Relaxed surfaces of Th5O11NK2La (P21/m)

Miller indices refer to the conventional cell with roughly a = 6.7 Å, b = 3.9 Å, c = 24.9 Å, beta = 90.0°. A slab's termination, or an adsorbate's site, needn't be the most stable one. Unless it was free, the lattice is the bulk crystal's, which may come from another functional.

A (001) slab (4 K, 2 La, 2 N, 22 O and 10 Th atoms), relaxed in r2SCAN with the first 26 atoms held:
40
Lattice="3.8638 0 0 0 6.6923 0 0 0 40.898" pbc="T T F"
O 2.898 0.513 13.274
O 0.966 3.946 13.281
Th 2.898 2.789 14.072
Th 0.966 6.135 14.153
O 0.966 1.68 14.926
O 2.898 5.012 14.968
O 2.898 2.778 16.583
O 0.966 6.145 16.57
Th 0.966 1.684 17.403
Th 2.898 5.008 17.415
O 2.898 0.547 18.248
O 0.966 3.914 18.235
O 0.966 1.681 19.85
O 2.898 5.012 19.892
Th 2.898 0.558 20.664
Th 0.966 3.904 20.746
O 2.898 2.746 21.537
O 0.966 6.179 21.544
O 2.898 0.546 23.179
N 0.966 3.913 23.193
Th 2.898 2.82 23.897
Th 0.966 6.104 23.918
O 0.966 1.617 25.108
O 2.898 5.069 25.114
K 2.898 0.562 26.998
K 0.966 3.897 26.995
K 0.966 6.184 8.097
O 2.898 5.204 9.575
O 0.966 1.548 9.761
Th 2.898 0.596 10.897
Th 0.966 3.849 10.86
N 2.898 2.822 11.591
O 0.966 6.098 11.625
O 2.898 2.861 28.828
O 0.966 6.025 28.934
La 0.966 1.655 29.907
La 2.898 5.037 30.116
O 2.898 0.646 31.008
O 0.966 3.706 31.263
K 2.898 2.607 32.712

A (102) slab (8 K, 4 La, 4 N, 44 O and 20 Th atoms), relaxed in r2SCAN:
80
Lattice="3.8638 0 0 0 28.5835 0 0 0 27.9233" pbc="T T F"
O 0.966 4.855 7.892
O 2.898 1.365 8.241
Th 2.898 5.962 8.606
O 0.966 26.567 8.748
Th 0.966 2.566 8.896
O 0.966 7.55 9.041
K 2.898 9.894 9.153
O 2.898 23.093 9.243
Th 2.898 27.761 9.358
O 2.898 3.83 9.533
O 0.966 12.084 9.6
La 2.898 13.5 9.85
Th 0.966 24.341 9.906
O 0.966 0.469 10.018
K 2.898 17.38 10.043
O 0.966 15.105 10.178
O 0.966 19.619 10.341
O 2.898 25.618 10.53
Th 2.898 21.12 10.553
N 2.898 6.317 10.811
O 0.966 2.924 11.245
N 0.966 22.324 11.156
Th 0.966 7.503 11.465
O 2.898 28.107 11.715
Th 2.898 4.184 11.948
O 2.898 9.087 11.974
K 0.966 11.307 12.14
O 2.898 13.531 12.148
O 0.966 24.779 12.326
Th 0.966 0.793 12.409
La 0.966 15.142 12.533
O 0.966 5.415 12.639
O 2.898 16.644 12.913
Th 2.898 26.015 12.898
K 0.966 18.848 12.957
O 2.898 21.104 13.012
O 2.898 2.005 13.065
Th 0.966 22.651 13.405
O 0.966 27.276 13.547
O 0.966 7.895 13.853
O 2.898 23.823 14.07
O 2.898 4.442 14.376
Th 2.898 9.067 14.518
O 0.966 1.13 14.858
O 0.966 10.614 14.912
Th 0.966 5.703 15.026
K 2.898 12.87 14.966
O 0.966 15.074 15.01
O 2.898 26.303 15.285
La 2.898 16.576 15.39
Th 2.898 2.342 15.514
O 2.898 6.939 15.597
O 0.966 18.187 15.775
K 2.898 20.411 15.783
O 0.966 22.631 15.949
Th 0.966 27.534 15.975
O 0.966 3.611 16.208
Th 2.898 24.215 16.458
O 2.898 0.211 16.678
N 2.898 9.394 16.768
N 0.966 25.401 17.112
O 0.966 6.1 17.393
Th 0.966 10.598 17.371
O 2.898 12.099 17.583
O 2.898 16.613 17.745
O 2.898 2.665 17.905
K 0.966 14.338 17.881
Th 2.898 7.377 18.017
La 0.966 18.218 18.073
O 2.898 19.634 18.323
O 0.966 27.888 18.39
Th 0.966 3.957 18.565
O 0.966 8.625 18.68
K 0.966 21.824 18.77
O 2.898 24.168 18.883
Th 2.898 0.568 19.028
O 2.898 5.151 19.175
Th 0.966 25.756 19.318
O 0.966 1.769 19.682
O 2.898 26.863 20.031

A (001) slab (4 K, 2 La, 2 N, 22 O and 10 Th atoms), relaxed in r2SCAN with the first 20 atoms held:
40
Lattice="3.8638 0 0 0 6.6923 0 0 0 39.2927" pbc="T T F"
O 2.898 2.746 12.787
O 0.966 6.179 12.794
O 2.898 0.546 14.429
N 0.966 3.913 14.443
Th 2.898 2.82 15.147
Th 0.966 6.104 15.168
O 0.966 1.617 16.358
O 2.898 5.069 16.363
K 2.898 0.562 18.248
K 0.966 3.897 18.244
O 2.898 2.798 20.146
O 0.966 6.123 20.161
La 0.966 1.673 21.287
La 2.898 5.017 21.285
O 2.898 0.567 22.411
O 0.966 3.892 22.426
K 2.898 2.792 24.328
K 0.966 6.128 24.324
O 0.966 1.621 26.209
O 2.898 5.073 26.214
O 2.898 2.787 7.831
O 0.966 6.136 7.837
Th 0.966 1.678 8.644
Th 2.898 5.014 8.655
O 2.898 0.554 9.503
O 0.966 3.907 9.501
O 0.966 1.677 11.067
O 2.898 5.015 11.104
Th 2.898 0.558 11.906
Th 0.966 3.903 11.976
Th 2.898 0.582 27.41
Th 0.966 3.874 27.426
N 2.898 2.779 28.151
O 0.966 6.142 28.171
O 2.898 0.506 29.762
O 0.966 3.952 29.77
Th 2.898 2.789 30.574
Th 0.966 6.131 30.668
O 0.966 1.672 31.399
O 2.898 5.019 31.463

A (103) slab (8 K, 4 La, 4 N, 44 O and 20 Th atoms), relaxed in r2SCAN with the first 38 atoms held:
80
Lattice="3.8638 0 0 0 32.2644 0 0 0 28.9157" pbc="T T F"
O 2.898 29.275 12.069
O 0.966 5.687 12.359
O 0.966 23.079 12.657
Th 2.898 24.775 12.845
O 2.898 31.948 12.789
O 0.966 15.58 12.977
K 2.898 20.943 13.008
O 0.966 8.342 13.058
La 2.898 17.173 13.147
Th 0.966 1.053 13.153
K 2.898 13.408 13.299
O 0.966 18.742 13.313
N 0.966 26.007 13.263
O 2.898 2.375 13.499
Th 2.898 9.626 13.486
O 0.966 11.206 13.553
O 0.966 28.708 14.01
O 2.898 5.029 14.243
Th 2.898 30.063 14.301
Th 0.966 6.366 14.614
O 0.966 31.4 14.673
O 2.898 7.721 14.905
O 0.966 1.79 15.416
O 2.898 25.223 15.363
Th 0.966 26.803 15.43
O 2.898 17.688 15.602
K 0.966 23.022 15.616
N 2.898 10.422 15.652
Th 2.898 3.112 15.763
La 0.966 19.256 15.769
K 0.966 15.486 15.908
O 2.898 20.849 15.939
O 2.898 28.088 15.857
O 0.966 4.481 16.127
Th 0.966 11.654 16.07
O 2.898 13.35 16.258
O 2.898 30.742 16.557
O 0.966 7.155 16.847
O 0.966 3.979 7.862
Th 2.898 5.325 8.326
O 0.966 6.737 8.474
O 2.898 0.739 8.967
Th 0.966 2.088 9.322
O 2.898 3.446 9.706
O 0.966 29.775 10.158
N 2.898 6.184 10.433
K 0.966 18.777 10.478
Th 2.898 31.139 10.507
K 0.966 11.159 10.628
O 2.898 13.923 10.657
La 0.966 15.165 10.699
Th 0.966 7.454 10.755
O 2.898 17.032 10.795
O 0.966 0.216 10.885
O 2.898 9.259 11.064
O 2.898 26.506 11.28
O 0.966 2.912 11.559
Th 0.966 27.893 11.704
Th 2.898 4.309 11.946
Th 0.966 32.12 16.97
Th 2.898 8.536 17.212
O 2.898 1.253 17.356
O 0.966 9.923 17.635
O 0.966 27.17 17.851
O 2.898 3.948 18.031
O 0.966 19.398 18.121
La 2.898 21.264 18.217
Th 2.898 28.976 18.161
O 0.966 22.506 18.259
K 2.898 25.271 18.288
Th 0.966 5.29 18.409
K 2.898 17.652 18.438
N 0.966 30.245 18.483
O 2.898 6.654 18.758
O 0.966 0.719 19.21
Th 2.898 2.077 19.594
O 0.966 3.426 19.949
O 2.898 29.692 20.442
Th 0.966 31.104 20.59
O 2.898 0.186 21.054

A (101) slab (8 K, 4 La, 4 N, 44 O and 20 Th atoms), relaxed in r2SCAN:
80
Lattice="3.8638 0 0 0 26.1271 0 0 0 28.1089" pbc="T T F"
O 2.898 21.223 7.839
K 0.966 9.433 8.227
O 0.966 17.763 8.177
O 0.966 24.694 8.156
O 2.898 1.945 8.42
Th 2.898 18.968 8.63
O 0.966 5.396 8.81
Th 0.966 22.24 8.779
O 2.898 11.161 8.941
Th 2.898 25.674 9.027
Th 0.966 2.936 9.328
La 0.966 12.578 9.529
N 0.966 20.07 9.576
O 2.898 23.362 9.7
Th 2.898 6.286 9.808
O 0.966 0.678 9.968
O 2.898 4.044 10.24
O 2.898 13.955 10.183
K 0.966 16.161 10.234
O 0.966 7.804 10.426
O 2.898 18.386 11.105
K 2.898 9.913 11.313
O 0.966 22.142 11.287
O 2.898 25.501 11.415
O 0.966 2.792 11.711
O 0.966 12.065 11.761
Th 0.966 19.79 11.78
N 2.898 6.209 12.027
Th 2.898 23.188 12.084
Th 0.966 0.445 12.369
La 2.898 13.546 12.513
Th 2.898 3.846 12.683
O 2.898 20.789 12.768
Th 0.966 7.194 12.984
O 0.966 24.285 13.029
O 0.966 14.912 13.227
O 2.898 1.487 13.275
O 0.966 4.917 13.61
K 2.898 17.06 13.648
O 2.898 8.623 13.758
O 0.966 19.219 14.35
K 0.966 10.782 14.461
O 2.898 22.925 14.499
O 0.966 0.228 14.834
O 2.898 12.93 14.882
O 2.898 3.557 15.08
Th 2.898 20.647 15.125
O 0.966 7.053 15.341
Th 0.966 23.996 15.426
La 0.966 14.296 15.596
Th 2.898 1.27 15.74
Th 0.966 4.654 16.025
N 0.966 21.632 16.082
Th 2.898 8.052 16.328
O 2.898 15.777 16.348
O 2.898 25.05 16.398
O 0.966 2.341 16.694
O 2.898 5.7 16.822
K 0.966 17.929 16.796
O 0.966 9.456 17.004
O 2.898 20.038 17.683
K 2.898 11.681 17.875
O 0.966 13.887 17.926
O 0.966 23.798 17.869
O 2.898 1.037 18.141
Th 0.966 21.556 18.301
O 0.966 4.48 18.409
N 2.898 7.772 18.533
La 2.898 15.264 18.579
Th 2.898 24.906 18.781
Th 0.966 2.168 19.082
O 0.966 16.681 19.168
Th 2.898 5.602 19.33
O 2.898 22.445 19.299
Th 0.966 8.874 19.479
O 0.966 25.897 19.688
O 2.898 10.079 19.932
K 2.898 18.409 19.882
O 2.898 3.148 19.952
O 0.966 6.619 20.269

A (102) slab (12 K, 6 La, 6 N, 66 O and 30 Th atoms), relaxed in r2SCAN with the first 54 atoms held:
120
Lattice="3.8638 0 0 0 28.5835 0 0 0 33.8362" pbc="T T F"
K 0.966 18.805 13.025
Th 2.898 25.968 13.023
O 2.898 2.031 13.073
O 2.898 21.016 13.179
Th 0.966 22.557 13.534
O 0.966 27.214 13.633
O 0.966 7.977 13.733
O 2.898 23.741 14.19
O 2.898 4.504 14.29
Th 2.898 9.161 14.389
O 0.966 10.702 14.744
O 0.966 1.104 14.85
Th 0.966 5.75 14.901
K 2.898 12.913 14.898
O 0.966 15.108 14.979
Th 2.898 2.34 15.433
O 2.898 7.028 15.435
La 2.898 16.643 15.439
O 2.898 26.222 15.365
O 0.966 18.154 15.89
O 0.966 3.619 16.042
K 2.898 20.374 15.992
O 0.966 22.538 16.04
Th 0.966 27.464 16.017
Th 2.898 24.171 16.535
O 2.898 0.153 16.596
N 2.898 9.547 16.664
O 0.966 6.116 17.24
N 0.966 25.306 17.172
Th 0.966 10.681 17.301
O 2.898 2.65 17.794
Th 2.898 7.389 17.819
O 2.898 12.314 17.797
K 0.966 14.478 17.844
O 2.898 16.698 17.947
Th 0.966 3.928 18.403
La 0.966 18.209 18.398
O 0.966 27.824 18.401
O 0.966 8.63 18.471
Th 2.898 0.519 18.936
O 2.898 19.744 18.857
K 0.966 21.94 18.938
O 2.898 5.165 18.986
O 2.898 24.15 19.092
Th 0.966 25.691 19.447
O 0.966 1.765 19.546
O 0.966 11.111 19.646
O 2.898 26.875 20.103
O 2.898 7.638 20.203
Th 2.898 12.295 20.302
O 0.966 13.837 20.657
O 0.966 4.238 20.763
Th 0.966 8.884 20.814
K 2.898 16.047 20.811
O 0.966 4.784 7.851
O 2.898 1.283 8.282
Th 2.898 5.916 8.53
O 0.966 26.493 8.847
Th 0.966 2.503 8.9
O 0.966 7.516 8.934
K 2.898 9.937 9.062
O 2.898 23.033 9.375
Th 2.898 27.691 9.44
O 2.898 3.784 9.501
O 0.966 12.16 9.535
La 2.898 13.57 9.824
K 2.898 17.396 10.043
Th 0.966 24.283 10.044
O 0.966 0.411 10.074
O 0.966 15.169 10.179
O 0.966 19.577 10.405
O 2.898 25.57 10.644
N 2.898 6.311 10.722
Th 2.898 21.064 10.663
O 0.966 2.892 11.236
N 0.966 22.251 11.279
Th 0.966 7.518 11.356
O 2.898 9.116 11.836
O 2.898 28.074 11.805
Th 2.898 4.188 11.89
K 0.966 11.341 12.035
O 2.898 13.576 12.127
Th 0.966 0.767 12.444
O 0.966 24.716 12.446
O 0.966 5.442 12.541
La 0.966 15.183 12.548
O 2.898 16.679 12.988
O 0.966 18.174 20.848
O 2.898 0.827 21.295
La 2.898 19.669 21.288
Th 2.898 5.502 21.392
O 2.898 10.136 21.39
O 0.966 21.277 21.709
K 2.898 23.512 21.801
Th 0.966 2.081 21.946
O 0.966 6.778 22.031
O 0.966 25.736 22
Th 2.898 27.334 22.481
O 2.898 3.376 22.6
N 2.898 12.601 22.557
N 0.966 28.541 23.114
O 0.966 9.282 23.192
Th 0.966 13.788 23.174
O 2.898 15.275 23.432
O 2.898 19.683 23.658
O 2.898 5.858 23.763
Th 2.898 10.569 23.792
K 0.966 17.456 23.793
La 0.966 21.282 24.012
O 0.966 2.485 24.335
O 2.898 22.692 24.301
Th 0.966 7.161 24.396
O 0.966 11.82 24.461
K 0.966 24.915 24.774
Th 2.898 3.765 24.936
O 2.898 27.336 24.902
O 2.898 8.359 24.989
Th 0.966 0.353 25.306
O 0.966 4.986 25.555
O 2.898 1.484 25.985
